Relaxed surfaces of AgCu3I4 (Pmn21)

Miller indices refer to the conventional cell with roughly a = 8.7 Å, b = 7.5 Å, c = 7.1 Å. A slab's termination, or an adsorbate's site, needn't be the most stable one. Unless it was free, the lattice is the bulk crystal's, which may come from another functional.

A (100) slab (4 Ag, 12 Cu and 16 I atoms), relaxed in r2SCAN with the first 16 atoms held:
32
Lattice="7.1584 0 0 0 7.5134 0 0 0 29.701" pbc="T T F"
I 4.288 1.205 11.54
Ag 7.109 1.235 11.54
I 0.964 6.092 11.54
Cu 3.569 6.202 11.54
I 4.555 4.942 13.597
Cu 3.586 2.519 13.703
Cu 0.007 4.995 13.716
I 0.976 2.572 13.822
Cu 7.148 1.312 15.879
I 4.543 1.421 15.879
I 0.708 6.308 15.879
Ag 3.53 6.279 15.879
I 0.976 2.572 17.936
Cu 0.007 4.995 18.042
Cu 3.586 2.519 18.055
I 4.555 4.942 18.161
I 4.559 1.571 7.009
I 0.83 6.302 7.254
Cu 6.811 0.911 7.878
Ag 3.226 7.121 8.503
Cu 3.576 2.313 9.263
I 0.966 2.606 9.263
Cu 7.137 5.058 9.334
I 4.558 4.847 9.512
I 4.33 1.147 20.16
I 0.956 6.183 20.178
Cu 3.552 6.078 20.289
Ag 7.142 1.509 20.382
Cu 6.977 4.409 21.62
Cu 3.297 2.905 21.679
I 4.605 4.956 22.359
I 1.045 2.526 22.752

A (010) slab (4 Ag, 12 Cu and 16 I atoms), relaxed in r2SCAN:
32
Lattice="7.1584 0 0 0 8.679 0 0 0 27.0572" pbc="T T F"
I 4.53 2.065 7.106
I 4.53 6.614 7.106
Cu 6.827 2.127 8.081
Cu 6.827 6.552 8.081
I 1.067 0 8.195
Cu 3.754 0 8.451
Ag 3.726 4.34 8.534
I 0.818 4.34 8.635
Ag 7.137 0 10.804
I 4.316 0 10.996
Cu 0.014 4.34 11.13
I 4.57 4.34 11.229
I 0.981 2.238 12.325
Cu 3.591 2.164 12.306
I 0.981 6.441 12.325
Cu 3.591 6.515 12.306
I 4.56 2.101 14.732
I 4.56 6.578 14.732
Cu 0.012 2.176 14.751
Cu 0.012 6.504 14.751
I 0.991 0 15.828
Cu 3.593 0 15.927
I 0.737 4.34 16.061
Ag 3.558 4.34 16.253
I 4.397 0 18.422
Ag 0.147 0 18.524
Cu 0.175 4.34 18.606
I 4.646 4.34 18.862
Cu 3.248 2.213 18.976
Cu 3.248 6.466 18.976
I 0.951 2.275 19.952
I 0.951 6.404 19.952
